Relaxed structures from a DFT study of a neutral In atom on Ga's site in H-covered GaN(000-1)

They can include metastable forms and reference structures, such as a clean host or a free molecule. Learned potentials proposed many of the starting structures, and made any amorphous part.

A slab (Ga59H27InN63), relaxed in r2SCAN+rVV10 with the first 45 atoms held:
150
Lattice="11.0051 0 0 -5.5026 9.5307 0 0 0 27.5" pbc="T T F"
H 3.243 0.852 6
H 8.646 2.382 6
H -0.883 3.12 6
H -2.26 4.028 6
H 3.143 5.559 6
H 4.619 6.297 6
H 3.243 7.205 6
H -2.359 8.736 6
H -0.883 9.474 6
N 3.668 0 6.337
N -1.834 3.177 6.337
N 3.668 6.354 6.337
H 9.171 0 6.707
H 0.917 1.588 6.707
H 6.42 1.588 6.707
H 3.668 3.177 6.707
H 0.917 4.765 6.707
H 6.42 4.765 6.707
H -1.834 6.354 6.707
H -4.585 7.942 6.707
H 0.917 7.942 6.707
Ga 3.668 0 8.277
Ga 9.171 0 8.277
Ga 0.917 1.588 8.277
Ga 6.42 1.588 8.277
Ga -1.834 3.177 8.277
Ga 3.668 3.177 8.277
Ga 0.917 4.765 8.277
Ga 6.42 4.765 8.277
Ga -1.834 6.354 8.277
Ga 3.668 6.354 8.277
Ga -4.585 7.942 8.277
Ga 0.917 7.942 8.277
N 1.834 0 8.915
N 7.337 0 8.915
N -0.917 1.588 8.915
N 4.586 1.588 8.915
N 1.834 3.177 8.915
N 7.337 3.177 8.915
N -0.917 4.765 8.915
N 4.585 4.765 8.915
N -3.668 6.354 8.915
N 1.834 6.354 8.915
N -0.917 7.942 8.915
N 4.585 7.942 8.915
Ga 1.837 0.001 10.863
Ga 7.336 0 10.85
Ga -0.918 1.591 10.863
Ga 4.584 1.586 10.862
Ga 1.834 3.176 10.851
Ga 7.339 3.177 10.862
Ga -0.918 4.763 10.862
Ga 4.584 4.768 10.863
Ga -3.668 6.354 10.85
Ga 1.837 6.354 10.862
Ga -0.918 7.944 10.863
Ga 4.584 7.94 10.862
N 3.669 0 11.51
N 9.172 0 11.503
N 0.917 1.588 11.508
N 6.419 1.59 11.506
N -1.835 3.177 11.51
N 3.67 3.177 11.503
N 0.917 4.767 11.505
N 6.419 4.764 11.506
N -1.833 6.353 11.505
N 3.668 6.354 11.512
N -4.586 7.943 11.504
N 0.917 7.941 11.506
Ga 9.171 0 13.445
Ga 6.419 1.59 13.449
Ga 3.668 3.177 13.445
Ga 0.919 4.767 13.447
Ga 6.421 4.764 13.448
Ga -1.833 6.352 13.447
Ga -4.584 7.944 13.446
Ga 0.918 7.94 13.448
Ga 3.667 0 13.451
Ga 0.918 1.587 13.454
Ga 9.168 3.177 13.452
Ga 3.667 6.355 13.454
N 7.338 0 14.091
N 4.583 1.589 14.099
N 10.084 1.587 14.093
N 1.837 3.181 14.092
N 7.336 3.177 14.101
N -0.916 4.764 14.098
N 4.585 4.764 14.093
N -3.667 6.354 14.092
N 1.834 6.354 14.101
N -0.918 7.941 14.093
N 4.587 7.945 14.099
N -3.667 9.527 14.098
Ga 7.325 0.002 16.03
Ga -0.915 1.596 16.035
Ga 4.585 1.58 16.041
Ga 1.826 3.179 16.034
Ga 7.335 3.175 16.049
Ga -0.909 4.752 16.039
Ga 4.59 4.776 16.031
Ga 1.837 6.355 16.049
Ga 7.329 6.354 16.031
Ga -0.913 7.948 16.032
Ga 4.594 7.938 16.041
Ga -3.667 9.529 16.046
N 9.168 0.001 16.696
N 0.915 1.593 16.652
N 6.413 1.582 16.689
N -1.83 3.175 16.7
N 3.669 3.18 16.696
N 0.917 4.761 16.7
N 6.416 4.772 16.68
N -1.832 6.351 16.683
N 3.678 6.356 16.688
N 0.914 7.949 16.68
N 6.421 7.936 16.7
N -1.829 9.527 16.699
Ga 6.444 1.654 18.644
Ga 3.701 3.207 18.612
Ga 6.454 4.7 18.633
Ga -1.827 6.342 18.598
Ga 3.6 6.366 18.644
Ga 0.956 7.88 18.633
Ga 3.626 9.518 18.612
Ga 9.052 3.19 18.654
Ga 0.966 4.874 18.654
Ga -4.53 7.962 18.657
Ga -1.879 9.493 18.657
In 0.956 1.522 18.82
N 4.573 1.585 19.226
N -0.909 4.751 19.226
N 4.608 4.799 19.229
N 7.35 6.315 19.225
N -0.89 7.911 19.225
N 4.595 7.952 19.227
N 1.794 9.528 19.229
N 9.907 1.589 19.343
N 7.299 3.18 19.293
N 1.924 3.334 19.343
N 1.85 6.388 19.293
N -3.568 9.357 19.437
H 4.568 1.599 20.246
H -0.922 4.774 20.246
H 4.605 4.778 20.248
H -3.636 6.323 20.244
H -0.906 7.899 20.244
H 4.585 7.963 20.246
H 1.813 9.52 20.248
H 9.779 1.583 20.353
H 1.994 3.442 20.353

A slab (Ga59H27InN63), relaxed in r2SCAN+rVV10 with the first 45 atoms held:
150
Lattice="11.0051 0 0 -5.5026 9.5307 0 0 0 27.5" pbc="T T F"
H 3.243 0.852 6
H 8.646 2.382 6
H -0.883 3.12 6
H -2.26 4.028 6
H 3.143 5.559 6
H 4.619 6.297 6
H 3.243 7.205 6
H -2.359 8.736 6
H -0.883 9.474 6
N 3.668 0 6.337
N -1.834 3.177 6.337
N 3.668 6.354 6.337
H 9.171 0 6.707
H 0.917 1.588 6.707
H 6.42 1.588 6.707
H 3.668 3.177 6.707
H 0.917 4.765 6.707
H 6.42 4.765 6.707
H -1.834 6.354 6.707
H -4.585 7.942 6.707
H 0.917 7.942 6.707
Ga 3.668 0 8.277
Ga 9.171 0 8.277
Ga 0.917 1.588 8.277
Ga 6.42 1.588 8.277
Ga -1.834 3.177 8.277
Ga 3.668 3.177 8.277
Ga 0.917 4.765 8.277
Ga 6.42 4.765 8.277
Ga -1.834 6.354 8.277
Ga 3.668 6.354 8.277
Ga -4.585 7.942 8.277
Ga 0.917 7.942 8.277
N 1.834 0 8.915
N 7.337 0 8.915
N -0.917 1.588 8.915
N 4.586 1.588 8.915
N 1.834 3.177 8.915
N 7.337 3.177 8.915
N -0.917 4.765 8.915
N 4.585 4.765 8.915
N -3.668 6.354 8.915
N 1.834 6.354 8.915
N -0.917 7.942 8.915
N 4.585 7.942 8.915
Ga 1.837 0 10.861
Ga 7.337 0 10.85
Ga -0.919 1.591 10.863
Ga 4.584 1.587 10.863
Ga 1.835 3.177 10.851
Ga 7.34 3.177 10.861
Ga -0.919 4.763 10.863
Ga 4.584 4.767 10.863
Ga -3.669 6.354 10.85
Ga 1.837 6.354 10.861
Ga -0.918 7.945 10.863
Ga 4.585 7.94 10.863
N 3.668 0 11.51
N 9.172 0 11.504
N 0.917 1.587 11.505
N 6.42 1.59 11.504
N -1.835 3.177 11.512
N 3.669 3.177 11.507
N 0.917 4.767 11.505
N 6.42 4.764 11.504
N -1.833 6.354 11.504
N 3.668 6.354 11.51
N -4.585 7.944 11.507
N 0.917 7.941 11.507
Ga 9.171 0 13.446
Ga 0.918 1.586 13.447
Ga 6.421 1.591 13.447
Ga 0.918 4.768 13.447
Ga 6.421 4.764 13.447
Ga -1.834 6.354 13.446
Ga -4.583 7.946 13.45
Ga 0.919 7.939 13.45
Ga 3.666 0 13.452
Ga 3.668 3.177 13.452
Ga 9.167 3.177 13.455
Ga 3.666 6.354 13.452
N 1.835 0.002 14.107
N 7.337 0 14.092
N -0.917 1.588 14.093
N 4.588 1.585 14.091
N 1.83 3.177 14.09
N 7.334 3.177 14.107
N -0.917 4.766 14.093
N 4.588 4.768 14.091
N -3.668 6.354 14.092
N 1.835 6.352 14.107
N -0.917 7.941 14.093
N 4.585 7.943 14.093
Ga -0.912 1.599 16.032
Ga 4.593 1.577 16.032
Ga 1.82 3.177 16.031
Ga -0.912 4.755 16.032
Ga 4.593 4.777 16.032
Ga 7.325 6.355 16.031
Ga 4.592 7.933 16.032
Ga -0.91 7.951 16.032
Ga 1.823 9.53 16.031
Ga 1.837 0.005 16.059
Ga 7.331 3.177 16.059
Ga 1.837 6.349 16.059
N 3.668 3.177 16.636
N 9.171 0 16.676
N 0.911 1.597 16.702
N 6.416 1.579 16.702
N -1.829 3.177 16.688
N 0.911 4.757 16.702
N 6.416 4.775 16.702
N -1.834 6.354 16.676
N 3.679 6.355 16.701
N 0.915 7.947 16.689
N 6.417 7.938 16.688
N -1.824 9.529 16.701
Ga 9.171 0 18.587
Ga 9.087 3.177 18.642
Ga -1.834 6.354 18.587
Ga 0.959 7.87 18.642
Ga -4.544 8.014 18.642
Ga 0.915 1.511 18.66
Ga 6.488 1.626 18.66
Ga 6.488 4.728 18.66
Ga 0.916 4.843 18.66
Ga 3.602 6.394 18.66
Ga -1.901 9.49 18.659
In 3.668 3.177 18.758
N 10.055 1.584 19.229
N -0.95 4.769 19.229
N -3.648 6.381 19.23
N -0.904 7.912 19.229
N 4.599 7.973 19.229
N 1.854 9.504 19.23
N 1.838 0.006 19.285
N 4.681 1.423 19.342
N 1.643 3.177 19.343
N 7.329 3.177 19.285
N 4.681 4.931 19.342
N 1.838 6.347 19.285
H 10.039 1.565 20.248
H -0.966 4.788 20.248
H -3.624 6.384 20.249
H -0.913 7.889 20.248
H 4.59 7.996 20.248
H 1.879 9.5 20.249
H 4.71 1.373 20.359
H 1.586 3.177 20.359
H 4.71 4.98 20.359

A slab (Ga59H27InN63), relaxed in r2SCAN+rVV10 with the first 45 atoms held:
150
Lattice="11.0051 0 0 -5.5026 9.5307 0 0 0 27.5" pbc="T T F"
H 3.243 0.852 6
H 8.646 2.382 6
H -0.883 3.12 6
H -2.26 4.028 6
H 3.143 5.559 6
H 4.619 6.297 6
H 3.243 7.205 6
H -2.359 8.736 6
H -0.883 9.474 6
N 3.668 0 6.337
N -1.834 3.177 6.337
N 3.668 6.354 6.337
H 9.171 0 6.707
H 0.917 1.588 6.707
H 6.42 1.588 6.707
H 3.668 3.177 6.707
H 0.917 4.765 6.707
H 6.42 4.765 6.707
H -1.834 6.354 6.707
H -4.585 7.942 6.707
H 0.917 7.942 6.707
Ga 3.668 0 8.277
Ga 9.171 0 8.277
Ga 0.917 1.588 8.277
Ga 6.42 1.588 8.277
Ga -1.834 3.177 8.277
Ga 3.668 3.177 8.277
Ga 0.917 4.765 8.277
Ga 6.42 4.765 8.277
Ga -1.834 6.354 8.277
Ga 3.668 6.354 8.277
Ga -4.585 7.942 8.277
Ga 0.917 7.942 8.277
N 1.834 0 8.915
N 7.337 0 8.915
N -0.917 1.588 8.915
N 4.586 1.588 8.915
N 1.834 3.177 8.915
N 7.337 3.177 8.915
N -0.917 4.765 8.915
N 4.585 4.765 8.915
N -3.668 6.354 8.915
N 1.834 6.354 8.915
N -0.917 7.942 8.915
N 4.585 7.942 8.915
Ga 7.336 0 10.853
Ga 4.588 1.582 10.86
Ga 10.082 1.589 10.859
Ga 1.834 3.177 10.854
Ga 7.34 3.177 10.865
Ga -0.923 4.765 10.859
Ga 4.588 4.771 10.86
Ga -3.669 6.354 10.853
Ga 1.838 6.359 10.859
Ga -0.919 7.946 10.865
Ga 4.584 7.939 10.865
Ga -3.664 9.526 10.859
N 3.668 0.001 11.519
N 0.911 1.578 11.486
N 6.421 1.59 11.512
N -1.833 3.177 11.518
N 3.681 3.177 11.486
N 0.911 4.776 11.486
N 6.421 4.764 11.511
N -1.834 6.356 11.509
N 3.668 6.353 11.519
N 0.916 7.943 11.511
N 6.418 7.942 11.511
N 3.668 9.529 11.509
Ga 0.908 1.57 13.422
Ga 3.689 3.177 13.421
Ga 0.908 4.784 13.422
Ga 3.665 0.003 13.465
Ga 6.424 1.591 13.456
Ga -1.834 3.177 13.463
Ga 6.424 4.763 13.457
Ga -1.835 6.358 13.453
Ga 3.665 6.351 13.465
Ga 0.916 7.943 13.456
Ga 6.419 7.942 13.456
Ga 3.667 9.527 13.453
N 1.835 3.177 13.954
N 1.831 0 14.115
N 7.338 -0.001 14.102
N 4.587 1.592 14.11
N 10.088 1.584 14.106
N 7.339 3.177 14.115
N -0.917 4.77 14.106
N 4.587 4.762 14.11
N -3.667 6.354 14.102
N 1.831 6.354 14.115
N -0.918 7.944 14.108
N 4.584 7.941 14.108
Ga 7.328 6.355 16.045
Ga 1.825 9.53 16.045
Ga 4.627 1.57 16.057
Ga 10.065 1.57 16.052
In 1.828 3.177 16.059
Ga 7.344 3.177 16.069
Ga -0.94 4.784 16.052
Ga 4.627 4.784 16.057
Ga 1.825 6.39 16.071
Ga 4.588 7.927 16.053
Ga -0.915 7.958 16.053
Ga -3.678 9.495 16.071
N 3.671 0.009 16.709
N 6.444 1.577 16.71
N -1.817 3.177 16.705
N 6.444 4.777 16.71
N 3.671 6.345 16.709
N -1.851 6.375 16.704
N 6.408 7.912 16.713
N 0.906 7.973 16.713
N 3.651 9.51 16.704
N 0.837 1.465 16.772
N 3.82 3.177 16.772
N 0.837 4.889 16.772
Ga -1.835 6.357 18.62
Ga 3.668 9.528 18.62
Ga 3.596 -0.001 18.67
Ga 0.943 1.493 18.711
Ga 6.466 1.651 18.666
Ga 3.706 3.177 18.674
Ga 9.1 3.177 18.663
Ga 6.466 4.702 18.666
Ga 0.943 4.861 18.711
Ga 3.596 6.355 18.67
Ga 0.96 7.883 18.668
Ga -4.543 8.002 18.669
N 1.836 3.177 19.235
N -0.911 7.942 19.245
N 4.592 7.942 19.245
N 7.339 0.002 19.254
N 4.602 1.571 19.276
N 10.077 1.588 19.272
N 7.341 3.177 19.302
N -0.928 4.766 19.272
N 4.602 4.783 19.276
N -3.666 6.352 19.254
N 1.847 6.373 19.337
N -3.655 9.511 19.337
H 7.36 -0.001 20.273
H 4.61 1.556 20.296
H 10.026 1.573 20.29
H 1.849 3.177 20.256
H -0.979 4.781 20.29
H 4.61 4.798 20.296
H -3.645 6.354 20.273
H -0.924 7.925 20.265
H 4.579 7.96 20.265

A slab (Ga59H27InN63), relaxed in r2SCAN+rVV10 with the first 45 atoms held:
150
Lattice="11.0051 0 0 -5.5026 9.5307 0 0 0 27.5" pbc="T T F"
H 3.243 0.852 6
H 8.646 2.382 6
H -0.883 3.12 6
H -2.26 4.028 6
H 3.143 5.559 6
H 4.619 6.297 6
H 3.243 7.205 6
H -2.359 8.736 6
H -0.883 9.474 6
N 3.668 0 6.337
N -1.834 3.177 6.337
N 3.668 6.354 6.337
H 9.171 0 6.707
H 0.917 1.588 6.707
H 6.42 1.588 6.707
H 3.668 3.177 6.707
H 0.917 4.765 6.707
H 6.42 4.765 6.707
H -1.834 6.354 6.707
H -4.585 7.942 6.707
H 0.917 7.942 6.707
Ga 3.668 0 8.277
Ga 9.171 0 8.277
Ga 0.917 1.588 8.277
Ga 6.42 1.588 8.277
Ga -1.834 3.177 8.277
Ga 3.668 3.177 8.277
Ga 0.917 4.765 8.277
Ga 6.42 4.765 8.277
Ga -1.834 6.354 8.277
Ga 3.668 6.354 8.277
Ga -4.585 7.942 8.277
Ga 0.917 7.942 8.277
N 1.834 0 8.915
N 7.337 0 8.915
N -0.917 1.588 8.915
N 4.586 1.588 8.915
N 1.834 3.177 8.915
N 7.337 3.177 8.915
N -0.917 4.765 8.915
N 4.585 4.765 8.915
N -3.668 6.354 8.915
N 1.834 6.354 8.915
N -0.917 7.942 8.915
N 4.585 7.942 8.915
Ga 1.835 3.181 10.848
Ga 7.337 6.35 10.848
Ga 1.837 0 10.866
Ga 7.338 0 10.853
Ga 4.588 1.589 10.86
Ga 10.083 1.592 10.86
Ga 7.339 3.177 10.864
Ga -0.919 4.764 10.865
Ga 4.583 4.767 10.865
Ga 1.837 6.354 10.864
Ga -0.915 7.942 10.86
Ga 4.58 7.938 10.86
N 3.678 0 11.496
N 9.173 0 11.511
N 0.912 1.596 11.49
N 6.421 1.59 11.51
N -1.835 3.178 11.515
N 3.669 3.176 11.511
N 0.916 4.768 11.51
N 6.418 4.763 11.51
N -1.834 6.355 11.511
N 3.667 6.352 11.515
N 0.918 7.941 11.51
N 6.414 7.935 11.49
Ga 3.683 0 13.433
Ga 0.91 1.601 13.428
Ga 6.412 7.93 13.428
Ga 9.174 0 13.456
Ga 6.424 1.59 13.454
Ga 3.667 3.174 13.456
Ga 9.168 3.18 13.459
Ga 0.916 4.77 13.454
Ga 6.418 4.761 13.454
Ga -1.836 6.357 13.456
Ga 3.665 6.351 13.459
Ga 0.921 7.941 13.454
N 1.834 0 13.98
N 7.34 0 14.105
N -0.917 1.591 14.107
N 4.588 1.588 14.107
N 1.832 3.179 14.106
N 7.336 3.177 14.107
N -0.919 4.769 14.106
N 4.584 4.762 14.106
N 1.834 6.354 14.107
N 7.335 6.352 14.106
N -0.914 7.943 14.107
N 4.585 7.94 14.107
Ga 7.336 0 16.049
Ga -0.917 4.765 16.05
Ga 4.586 4.766 16.05
In 1.833 0 16.102
Ga 4.629 1.59 16.052
Ga 10.065 1.625 16.052
Ga 1.814 3.216 16.051
Ga 7.336 3.177 16.058
Ga 7.316 6.315 16.051
Ga 1.834 6.354 16.058
Ga -0.873 7.94 16.052
Ga 4.562 7.905 16.052
N 9.182 0 16.702
N 6.447 1.588 16.708
N -1.847 3.2 16.708
N 3.663 3.167 16.702
N 6.406 4.742 16.708
N 0.903 4.788 16.708
N 3.655 6.33 16.708
N -1.84 6.363 16.702
N 0.944 7.943 16.708
N 3.836 0 16.774
N 0.833 1.734 16.774
N 6.336 7.797 16.774
Ga 9.172 0 18.62
Ga 3.668 3.176 18.619
Ga -1.835 6.355 18.62
Ga 3.633 0 18.708
Ga 0.935 1.558 18.708
Ga 6.465 1.657 18.664
Ga 9.089 3.182 18.663
Ga 6.457 4.692 18.664
Ga 0.954 4.839 18.664
Ga 3.586 6.349 18.663
Ga 0.962 7.874 18.664
Ga -4.568 7.972 18.708
N 1.834 0 19.232
N 7.334 0 19.243
N -0.916 4.763 19.243
N 4.587 4.768 19.243
N 4.598 1.602 19.274
N 10.07 1.593 19.274
N 1.839 3.195 19.275
N 7.337 3.177 19.319
N 7.342 6.336 19.275
N 1.834 6.354 19.319
N -0.904 7.929 19.274
N 4.567 7.938 19.274
H 7.354 0 20.263
H 10.018 1.578 20.292
H 4.611 1.654 20.292
H 1.878 3.232 20.292
H -0.926 4.78 20.263
H 4.577 4.75 20.263
H -3.624 6.298 20.292
H -0.891 7.877 20.292
H 4.515 7.952 20.292

A slab (Ga59H27InN63), relaxed in r2SCAN+rVV10 with the first 45 atoms held:
150
Lattice="11.0051 0 0 -5.5026 9.5307 0 0 0 27.5" pbc="T T F"
H 3.243 0.852 6
H 8.646 2.382 6
H -0.883 3.12 6
H -2.26 4.028 6
H 3.143 5.559 6
H 4.619 6.297 6
H 3.243 7.205 6
H -2.359 8.736 6
H -0.883 9.474 6
N 3.668 0 6.337
N -1.834 3.177 6.337
N 3.668 6.354 6.337
H 9.171 0 6.707
H 0.917 1.588 6.707
H 6.42 1.588 6.707
H 3.668 3.177 6.707
H 0.917 4.765 6.707
H 6.42 4.765 6.707
H -1.834 6.354 6.707
H -4.585 7.942 6.707
H 0.917 7.942 6.707
Ga 3.668 0 8.277
Ga 9.171 0 8.277
Ga 0.917 1.588 8.277
Ga 6.42 1.588 8.277
Ga -1.834 3.177 8.277
Ga 3.668 3.177 8.277
Ga 0.917 4.765 8.277
Ga 6.42 4.765 8.277
Ga -1.834 6.354 8.277
Ga 3.668 6.354 8.277
Ga -4.585 7.942 8.277
Ga 0.917 7.942 8.277
N 1.834 0 8.915
N 7.337 0 8.915
N -0.917 1.588 8.915
N 4.586 1.588 8.915
N 1.834 3.177 8.915
N 7.337 3.177 8.915
N -0.917 4.765 8.915
N 4.585 4.765 8.915
N -3.668 6.354 8.915
N 1.834 6.354 8.915
N -0.917 7.942 8.915
N 4.585 7.942 8.915
Ga 10.069 1.59 10.849
Ga 1.842 3.191 10.838
Ga -3.657 9.515 10.849
Ga 7.333 0 10.854
Ga 4.582 1.586 10.869
Ga 7.336 3.176 10.866
Ga -0.917 4.761 10.869
Ga 4.585 4.771 10.866
Ga -3.667 6.351 10.854
Ga 1.839 6.356 10.866
Ga -0.917 7.941 10.866
Ga 4.585 7.941 10.869
N 0.916 1.586 11.381
N 6.417 1.589 11.517
N 3.671 3.179 11.517
N 9.167 3.177 11.525
N 0.918 4.769 11.519
N 6.419 4.764 11.512
N -1.832 6.352 11.515
N 3.669 6.355 11.523
N -4.585 7.94 11.519
N 0.917 7.941 11.512
N -1.833 9.528 11.525
N 3.666 9.53 11.517
In 0.919 1.586 13.484
Ga 6.414 1.59 13.466
Ga 3.7 3.203 13.465
Ga 9.13 3.19 13.473
Ga 0.926 4.808 13.468
Ga 6.421 4.763 13.459
Ga -1.831 6.347 13.463
Ga 3.67 6.36 13.471
Ga 0.918 7.94 13.459
Ga 6.428 7.903 13.468
Ga -1.805 9.504 13.473
Ga 3.629 9.516 13.465
N 4.577 1.589 14.115
N 7.308 3.182 14.125
N -0.913 4.759 14.115
N 4.604 4.786 14.118
N 7.347 6.326 14.116
N 1.843 6.381 14.125
N -0.899 7.919 14.117
N 4.589 7.95 14.115
N 1.806 9.525 14.116
N 9.932 1.587 14.168
N 1.913 3.311 14.167
N -3.591 9.395 14.179
Ga 4.59 1.58 16.061
Ga 10.06 1.597 16.087
Ga 1.841 3.206 16.086
Ga 7.331 3.179 16.077
Ga -0.912 4.757 16.06
Ga 4.595 4.777 16.06
Ga 7.327 6.347 16.058
Ga 1.834 6.36 16.077
Ga -0.907 7.947 16.059
Ga 4.59 7.934 16.061
Ga -3.652 9.501 16.108
Ga 1.819 9.528 16.059
N 0.913 1.595 16.685
N 6.417 1.582 16.717
N -1.836 3.189 16.731
N 3.682 3.179 16.727
N 0.907 4.773 16.731
N 6.416 4.771 16.723
N -1.835 6.355 16.712
N 3.674 6.353 16.717
N 0.914 7.949 16.723
N 6.41 7.92 16.732
N -1.811 9.528 16.731
N 3.659 9.519 16.727
Ga 3.675 3.178 18.641
Ga -1.835 6.354 18.627
Ga 3.664 9.525 18.641
Ga 3.6 0 18.683
Ga 0.954 1.524 18.651
Ga 6.458 1.655 18.673
Ga 9.09 3.183 18.684
Ga 6.457 4.7 18.677
Ga 0.952 4.838 18.684
Ga 3.591 6.353 18.673
Ga 0.955 7.877 18.677
Ga -4.551 8.001 18.684
N -0.914 1.591 19.247
N 1.83 3.175 19.248
N 1.832 0.004 19.298
N 7.33 0.001 19.263
N 4.59 1.586 19.268
N 7.332 3.177 19.323
N -0.918 4.767 19.267
N 4.587 4.771 19.263
N 1.836 6.357 19.322
N 7.337 6.351 19.263
N -0.915 7.941 19.263
N 4.585 7.937 19.268
H 7.343 0.003 20.283
H -0.906 1.574 20.267
H 4.589 1.604 20.287
H 1.841 3.159 20.267
H -0.932 4.791 20.286
H 4.579 4.761 20.282
H -3.642 6.345 20.283
H -0.923 7.915 20.282
H 4.569 7.947 20.287

A slab (Ga59H27InN63), relaxed in r2SCAN+rVV10 with the first 45 atoms held:
150
Lattice="11.0051 0 0 -5.5026 9.5307 0 0 0 27.5" pbc="T T F"
H 3.243 0.852 6
H 8.646 2.382 6
H -0.883 3.12 6
H -2.26 4.028 6
H 3.143 5.559 6
H 4.619 6.297 6
H 3.243 7.205 6
H -2.359 8.736 6
H -0.883 9.474 6
N 3.668 0 6.337
N -1.834 3.177 6.337
N 3.668 6.354 6.337
H 9.171 0 6.707
H 0.917 1.588 6.707
H 6.42 1.588 6.707
H 3.668 3.177 6.707
H 0.917 4.765 6.707
H 6.42 4.765 6.707
H -1.834 6.354 6.707
H -4.585 7.942 6.707
H 0.917 7.942 6.707
Ga 3.668 0 8.277
Ga 9.171 0 8.277
Ga 0.917 1.588 8.277
Ga 6.42 1.588 8.277
Ga -1.834 3.177 8.277
Ga 3.668 3.177 8.277
Ga 0.917 4.765 8.277
Ga 6.42 4.765 8.277
Ga -1.834 6.354 8.277
Ga 3.668 6.354 8.277
Ga -4.585 7.942 8.277
Ga 0.917 7.942 8.277
N 1.834 0 8.915
N 7.337 0 8.915
N -0.917 1.588 8.915
N 4.586 1.588 8.915
N 1.834 3.177 8.915
N 7.337 3.177 8.915
N -0.917 4.765 8.915
N 4.585 4.765 8.915
N -3.668 6.354 8.915
N 1.834 6.354 8.915
N -0.917 7.942 8.915
N 4.585 7.942 8.915
Ga 4.594 1.571 10.849
Ga 1.817 3.177 10.838
Ga 4.594 4.783 10.849
Ga 1.838 0.002 10.869
Ga 10.084 1.591 10.866
Ga 7.338 3.177 10.869
Ga -0.921 4.762 10.866
Ga -3.667 6.357 10.854
Ga 1.838 6.352 10.869
Ga -0.916 7.942 10.866
Ga 4.587 7.942 10.866
Ga 1.836 9.528 10.854
N 3.671 3.177 11.378
N 9.173 0 11.511
N 0.914 1.587 11.519
N 6.422 1.587 11.519
N 9.169 3.177 11.523
N 0.914 4.767 11.519
N 6.422 4.767 11.519
N -1.833 6.354 11.511
N 3.67 6.357 11.525
N -4.584 7.945 11.517
N 0.918 7.94 11.517
N -1.833 9.528 11.525
Ga 9.171 0 13.457
Ga 0.88 1.573 13.468
Ga 6.453 1.564 13.468
In 3.669 3.177 13.48
Ga 9.162 3.177 13.471
Ga 0.88 4.781 13.468
Ga 6.453 4.79 13.468
Ga -1.834 6.354 13.457
Ga 3.674 6.394 13.473
Ga 0.922 7.934 13.466
Ga -4.58 7.95 13.466
Ga -1.829 9.49 13.473
N 1.838 0.007 14.123
N 10.06 1.582 14.118
N 7.328 3.177 14.123
N -0.945 4.771 14.118
N 1.838 6.347 14.123
N -3.649 6.376 14.117
N -0.907 7.914 14.118
N 4.596 7.97 14.118
N 1.854 9.509 14.117
N 4.664 1.455 14.169
N 1.68 3.177 14.167
N 4.663 4.899 14.169
Ga 1.835 0 16.078
Ga -0.918 1.594 16.06
Ga 4.608 1.55 16.089
Ga 1.79 3.177 16.087
Ga 7.336 3.177 16.078
Ga -0.918 4.759 16.06
Ga 4.608 4.803 16.089
Ga 1.835 6.353 16.078
Ga 7.332 6.358 16.059
Ga -0.91 7.944 16.06
Ga 4.592 7.94 16.06
Ga 1.83 9.527 16.059
N 9.171 0 16.718
N 0.904 1.583 16.732
N 6.432 1.579 16.732
N -1.826 3.177 16.717
N 3.669 3.177 16.683
N 0.904 4.771 16.732
N 6.432 4.775 16.732
N -1.834 6.354 16.718
N 3.671 6.368 16.732
N 0.914 7.949 16.717
N 6.417 7.936 16.717
N -1.832 9.516 16.732
Ga 9.171 0 18.632
Ga 3.669 3.177 18.607
Ga -1.834 6.354 18.632
Ga 0.952 1.517 18.685
Ga 6.465 1.654 18.685
Ga 9.096 3.177 18.674
Ga 6.465 4.7 18.685
Ga 0.952 4.837 18.685
Ga 3.59 6.36 18.685
Ga 0.955 7.877 18.674
Ga -4.547 8.007 18.674
Ga -1.913 9.524 18.685
N 4.586 1.589 19.248
N 1.835 3.177 19.248
N 4.586 4.765 19.248
N -0.918 1.591 19.263
N 7.342 3.177 19.327
N -0.918 4.763 19.263
N -3.669 6.357 19.263
N 1.833 6.358 19.327
N -0.914 7.942 19.263
N 4.589 7.943 19.263
N -3.67 9.527 19.327
N 1.834 9.528 19.263
H 4.567 1.62 20.267
H 10.068 1.576 20.282
H 1.871 3.177 20.268
H 4.568 4.734 20.267
H -0.937 4.778 20.282
H -3.647 6.365 20.282
H -0.917 7.919 20.282
H 4.585 7.966 20.282
H 1.856 9.519 20.282
